Relaxed crystal structures

MnFeRhSi (F-43m), relaxed in r2SCAN:
{"group": "F-43m", "cell": {"a": 5.8}, "sites": [["Si", "4a", 0, 0, 0], ["Mn", "4b", 0.5, 0.5, 0.5], ["Fe", "4c", 0.25, 0.25, 0.25], ["Rh", "4d", 0.75, 0.75, 0.75]]}
